Relaxed structures: amorphous Co42Fe39B10P9

A learned potential made each cell by melting and quenching, and DFT then relaxed it at 0 K.

A cell of the glass, with its volume free (B10Co41Fe38P9), relaxed in r2SCAN:
98
Lattice="10.1957 0 0 0 10.1957 0 0 0 10.1957" pbc="T T T"
Co 4.055 2.711 0.06
Co 7.931 3.993 0.192
Fe 5.389 0.455 0.298
Fe 7.926 6.332 0.463
Co 3.857 8.748 0.464
Fe 5.299 5.217 0.641
B 8.192 8.336 0.746
P 6.003 2.988 0.813
Fe 1.645 9.229 0.798
Co 2.57 6.81 0.917
Co 9.628 9.793 0.938
Fe 0.186 5.302 1.225
B 4.651 7.148 1.344
Co 2.786 4.556 1.374
Co 7.55 1.656 1.462
Co 0.942 1.383 1.743
Fe 3.393 0.381 1.861
Fe 9.417 3.067 1.918
P 2.837 2.528 1.96
Co 7.53 9.63 2.231
Fe 6.555 6.878 2.325
P 0.973 7.57 2.313
Fe 5.312 9.02 2.367
P 8.436 5.412 2.491
Co 9.053 7.627 2.535
B 9.223 0.767 2.561
Co 6.701 4.054 2.556
Fe 5.167 1.735 2.862
Co 3.119 8.255 2.919
Fe 4.538 5.796 2.981
Co 2.058 5.9 3.142
Co 0.813 9.653 3.225
Co 1.243 3.613 3.277
Fe 7.667 1.796 3.834
Co 3.57 3.715 3.782
B 4.204 10.125 3.836
Co 2.45 1.232 3.862
Co 0.03 1.751 4.033
Co 10.13 5.686 3.989
P 7.289 8.255 3.96
Fe 8.722 3.84 4.11
Fe 6.212 0.083 4.387
Co 8.871 9.866 4.449
Fe 6.938 5.739 4.605
Co 5.145 7.921 4.562
Co 5.805 3.413 4.693
P 3.22 6.873 4.655
Fe 0.994 7.759 4.857
Co 8.851 7.278 5.098
Fe 2.734 9.413 5.12
B 0.395 3.929 5.188
Fe 4.288 1.52 5.487
Co 4.761 5.603 5.57
Co 1.983 5.217 5.675
Co 0.665 0.317 5.792
Fe 1.818 2.502 5.778
P 3.756 3.7 5.992
Fe 9.412 2.356 6.082
P 7.483 3.631 6.063
Co 9.168 5.052 6.194
Co 7.256 8.894 6.193
Fe 4.881 9.556 6.29
Fe 6.818 1.315 6.428
Co 9.549 8.873 6.641
Fe 3.143 7.54 6.75
B 1.433 8.785 6.856
P 7.981 6.723 7.029
Co 2.602 0.248 7.273
Fe 5.603 3.341 7.321
Fe 0.396 6.885 7.269
Fe 5.646 7.318 7.321
Fe 0.72 4.118 7.529
B 2.128 5.982 7.609
Fe 8.714 0.594 7.768
Fe 3.917 5.108 7.785
Co 0.736 1.734 8.046
Co 4.729 1.252 8.08
Fe 2.969 2.818 8.068
Fe 8.511 3.27 8.126
Co 6.409 9.749 8.18
Fe 4.214 9.109 8.521
Fe 6.624 5.451 8.642
Co 0.489 9.543 8.633
Fe 8.316 8.197 8.697
Fe 9.22 5.596 8.819
Co 2.113 7.866 8.907
Fe 6.81 1.975 9.086
Co 4.22 6.698 9.329
Co 1.556 5.361 9.393
Co 2.754 0.701 9.618
B 9.975 3.876 9.706
B 3.423 4.556 9.707
B 0.797 0.832 10.009
Co 9.312 1.862 9.956
Co 7.681 10.1 9.982
Co 1.485 2.946 10.145
Fe 6.152 7.974 10.122
Fe 0.023 7.465 10.19

A cell of the glass, with its volume free (B10Co43Fe40P9), relaxed in r2SCAN:
102
Lattice="10.3408 0 0 0 10.3408 0 0 0 10.3408" pbc="T T T"
Fe 7.637 2.181 0.249
Co 3.591 8.463 0.377
B 2.963 3.852 0.478
Co 1.346 2.4 0.569
Co 4.541 2.455 0.62
Fe 2.767 6.255 0.594
Co 5.481 6.712 0.578
Co 0.38 6.465 0.734
Co 9.079 8.451 0.69
Co 5.333 0.055 0.806
Fe 9.683 4.163 0.844
P 6.781 8.55 0.768
P 0.794 0.174 0.937
Fe 6.414 4.382 0.922
Co 8.137 6.076 0.867
Co 2.907 0.493 1.055
Co 9.581 1.699 1.513
Co 1.502 4.483 1.764
Fe 1.72 8.563 1.812
Fe 7.529 0.19 2.057
P 6.176 2.18 2.066
Fe 4.103 4.72 2.121
B 3.782 9.438 2.164
Co 2.876 2.613 2.315
B 10.191 7.491 2.396
Fe 7.934 7.657 2.687
Co 5.672 8.784 2.675
Fe 8.109 3.581 2.796
Co 9.718 5.519 2.793
Fe 3.804 7.223 2.766
Fe 9.666 9.483 2.777
Co 6.193 6.095 2.872
Fe 4.534 0.865 3.022
B 5.899 4.082 2.997
Co 1.601 6.405 2.969
Fe 1.175 0.577 3.215
Fe 0.267 3.078 3.364
B 8.021 5.65 3.706
Co 9.071 1.179 3.815
Co 6.823 1.745 4.14
Fe 2.63 4.422 4.069
Fe 1.22 8.543 4.114
Fe 4.647 2.991 4.217
Co 3.452 9.351 4.178
Co 2.317 2.025 4.446
Fe 7.76 9.247 4.387
Fe 9.5 7.388 4.481
Fe 4.773 5.34 4.669
Fe 5.26 7.723 4.702
Co 6.831 4.22 4.778
P 0.917 5.574 4.921
B 0.296 1.498 5.098
Co 5.718 10.134 5.114
Co 2.721 6.933 5.175
P 4.009 1.037 5.346
Co 9.207 5.053 5.265
Fe 7.259 6.64 5.293
Co 10.065 9.798 5.404
Fe 8.752 2.795 5.564
Fe 0.935 3.383 5.782
Fe 8.017 0.595 5.973
B 6.595 8.523 6.035
Fe 1.923 0.503 6.304
P 1.942 8.584 6.356
Fe 6.02 2.21 6.492
Co 3.326 2.932 6.484
P 4.171 6.436 6.621
Co 0.37 6.94 6.588
Fe 4.284 8.734 6.692
Co 8.468 8.35 6.875
Co 7.423 4.276 7.011
Fe 5.038 4.441 7.069
Fe 2.308 5.093 7.131
Co 10.171 1.435 7.191
P 8.546 6.152 7.179
Fe 6.211 6.993 7.442
Fe 6.584 9.941 7.511
Fe 4.134 0.68 7.585
Co 10.037 4.464 7.594
Co 0.347 9.302 7.71
B 8.784 10.245 7.805
P 1.361 2.906 7.969
Fe 7.95 2.012 8.072
Fe 2.771 9.136 8.538
Co 1.777 6.855 8.77
Co 4.158 6.852 8.775
Fe 3.467 2.737 8.864
B 9.079 8.874 8.937
Co 1.764 0.896 8.978
Co 6.074 3.472 8.961
Fe 9.777 6.823 9.001
Co 5.72 1.269 9.076
Fe 8.091 4.714 9.246
Co 7.507 7.57 9.239
Fe 5.265 8.974 9.156
Co 9.843 2.771 9.376
Co 1.453 4.535 9.548
Fe 9.715 0.471 9.602
B 3.865 0.464 9.677
Co 7.536 10.118 9.698
Co 4.426 4.807 9.813
Co 0.856 8.73 9.948

A cell of the glass, with its volume free (B10Co41Fe38P9), relaxed in r2SCAN:
98
Lattice="10.2062 0 0 0 10.2062 0 0 0 10.2062" pbc="T T T"
Co 2.718 0.733 0.014
Fe 7.324 3.073 0.036
Co 4.785 3.851 0.008
B 4.513 1.668 0.078
B 4.538 9.805 0.181
Fe 2.005 7.049 0.586
Co 0.534 1.167 0.768
B 9.179 2.543 0.859
Co 2.757 4.723 1.139
Fe 8.849 4.776 1.116
Co 7.392 7.144 1.114
Co 9.867 7.643 1.176
Co 4.071 8.085 1.285
Co 8.122 0.864 1.363
P 4.699 5.925 1.371
B 9.694 9.684 1.431
Co 3.273 2.555 1.681
Fe 1.817 9.304 1.745
Fe 6.152 9.277 1.666
Fe 5.829 2.311 1.837
Co 4.197 0.352 2.032
Co 0.627 3.135 1.979
Co 0.809 5.561 2.091
Fe 6.689 4.816 2.178
Fe 8.356 2.882 2.734
Co 8.15 8.848 2.77
Co 4.554 4.237 3.016
Co 3.231 6.368 3.042
Fe 8.793 6.45 3.049
Co 9.838 0.895 3.056
Fe 1.991 1.214 3.09
Co 5.853 7.172 3.05
B 10.122 8.98 3.061
B 9.814 4.43 3.161
Fe 1.253 7.429 3.238
Fe 7.112 0.855 3.541
Fe 2.262 3.834 3.627
Co 3.397 8.754 3.572
Fe 4.339 1.716 3.937
Fe 6.347 3.178 4.173
Fe 5.496 9.485 4.234
Co 8.22 4.622 4.431
Co 0.178 2.998 4.54
Co 1.327 9.496 4.483
Co 9.105 9.862 4.84
Fe 0.384 5.529 4.862
Co 9.652 7.698 4.864
P 3.53 5.39 4.991
Co 5.892 5.535 4.952
Fe 7.139 7.749 5.012
Fe 8.327 2.106 5.307
Fe 4.545 7.444 5.292
Co 2.309 1.962 5.409
Fe 4.377 3.437 5.726
Fe 2.04 7.163 5.666
P 0.529 0.864 5.765
P 7.22 10.026 5.77
Co 6.077 1.6 6.055
Fe 3.009 9.347 6.209
P 9.042 3.989 6.396
Fe 2.081 4.207 6.356
Fe 8.387 6.175 6.371
P 3.985 1.249 6.53
Co 6.716 4.065 6.548
B 0.159 6.953 6.68
Co 0.427 8.894 6.819
Co 5.522 9.076 6.783
Fe 9.009 0.602 7.083
Co 0.37 2.645 7.186
Fe 7.852 8.381 7.376
Fe 6.168 6.549 7.489
Fe 0.303 5.168 7.585
P 4.071 7.579 7.605
Fe 4.418 4.748 7.751
Fe 1.613 0.6 7.952
Co 7.967 2.669 7.964
Co 6.974 0.314 8.113
Co 3.039 2.685 8.061
Co 1.826 7.083 8.145
Co 5.51 2.383 8.354
B 9.447 9.412 8.403
Fe 4.398 0.296 8.464
B 6.354 4.159 8.573
Co 9.569 7.347 8.625
Fe 8.273 5.137 8.683
Co 2.166 4.783 9.012
B 7.562 7.163 9.13
Fe 9.072 1.094 9.384
Co 5.801 8.395 9.356
Fe 3.032 8.741 9.36
Co 10.076 3.427 9.532
Co 4.009 6.37 9.513
Fe 0.651 9.199 9.783
P 0.231 5.719 9.928
Fe 6.345 5.668 9.932
P 1.941 2.794 10.072
Fe 8.143 9.033 10.094
Co 6.27 0.721 10.191

A cell of the glass, with its volume free (B10Co43Fe40P9), relaxed in r2SCAN:
102
Lattice="10.3397 0 0 0 10.3397 0 0 0 10.3397" pbc="T T T"
Co 5.146 6.167 0.312
Fe 5.598 3.499 0.545
P 6.566 9.788 0.627
Fe 10.29 1.582 0.727
Fe 2.303 8.743 0.855
P 8.625 6.84 1.016
Fe 8.199 3.198 1.06
Fe 1.652 5.635 1.153
Fe 2.266 0.825 1.347
Fe 6.49 7.75 1.51
Fe 8.777 9.213 1.533
P 0.157 3.642 1.575
Co 6.725 1.334 1.941
Fe 4.484 9.925 1.933
Co 4.411 2.031 2.046
Fe 2.566 3.343 1.986
Co 6.962 5.252 2.03
Co 4.006 7.393 2.004
Co 4.356 4.853 2.223
Fe 0.282 7.599 2.258
P 0.538 9.975 2.26
Co 9.437 5.378 2.43
P 6.331 3.317 2.826
Fe 8.976 0.924 2.918
B 5.677 6.452 2.906
Co 0.821 1.911 3.04
Co 2.504 9.08 3.237
Fe 7.012 9.746 3.227
Co 2.208 6.424 3.252
Fe 8.797 3.318 3.54
Co 1.01 4.222 3.63
Fe 7.91 6.892 3.603
Co 2.841 1.144 3.914
B 3.029 4.536 3.897
Co 5.141 0.718 4.001
Fe 5.202 8.338 3.966
Co 4.559 3.185 4.164
Co 4.419 6.019 4.328
Co 0.094 6.37 4.358
B 3.267 7.672 4.45
Co 7.207 1.892 4.521
B 8.857 5.121 4.482
Co 0.707 10.156 4.574
Fe 6.721 4.829 4.671
P 7.264 8.516 5.069
Fe 10.11 1.929 5.226
Fe 9.558 8.284 5.187
Fe 8.515 0.132 5.299
Fe 2.306 3.042 5.429
Fe 3.592 9.661 5.431
Fe 2.272 5.689 5.587
Fe 1.573 8.192 5.668
Fe 0.214 4.418 5.803
Co 4.192 1.751 6.091
Co 4.395 4.548 6.128
Fe 6.151 6.8 6.071
Fe 6.054 10.265 6.073
Co 6.174 2.967 6.263
Co 8.616 6.137 6.259
B 0.371 6.498 6.345
Co 3.872 7.379 6.319
Co 1.975 0.729 6.417
Fe 8.424 3.567 6.352
Co 10.296 10.134 7.027
Fe 7.923 8.706 7.183
Co 8.149 1.276 7.318
Fe 0.608 2.562 7.466
Co 6.552 5.025 7.476
Co 10.188 7.947 7.625
B 2.738 2.22 7.745
Co 2.337 4.231 7.673
Co 1.894 6.723 7.741
P 4.722 8.712 7.724
P 5.973 1.456 7.888
Co 0.048 5.158 7.976
Fe 3.955 0.471 8.136
Fe 4.106 5.861 8.12
B 8.437 4.724 8.173
Co 4.558 3.189 8.251
Fe 2.278 8.976 8.337
Co 6.395 9.819 8.628
Co 8.516 6.669 8.661
P 9.775 1.009 8.809
Fe 6.232 7.22 8.755
Fe 6.985 3.128 8.889
Co 1.653 0.929 9.011
Co 9.254 3.137 9.097
B 5.497 4.75 9.204
B 1.649 5.395 9.312
Fe 8.402 8.816 9.531
Co 1.239 3.439 9.843
Fe 0.503 7.287 9.801
Fe 7.369 5.228 10.032
Co 2.969 6.923 9.966
B 3.33 0.059 10.118
Co 5.323 1.128 10.149
Co 3.306 2.214 10.09
Co 3.479 4.519 10.092
Co 4.597 8.789 10.052
Fe 8.029 1.035 10.197
Fe 0.272 9.65 10.156
Co 9.809 5.155 10.325
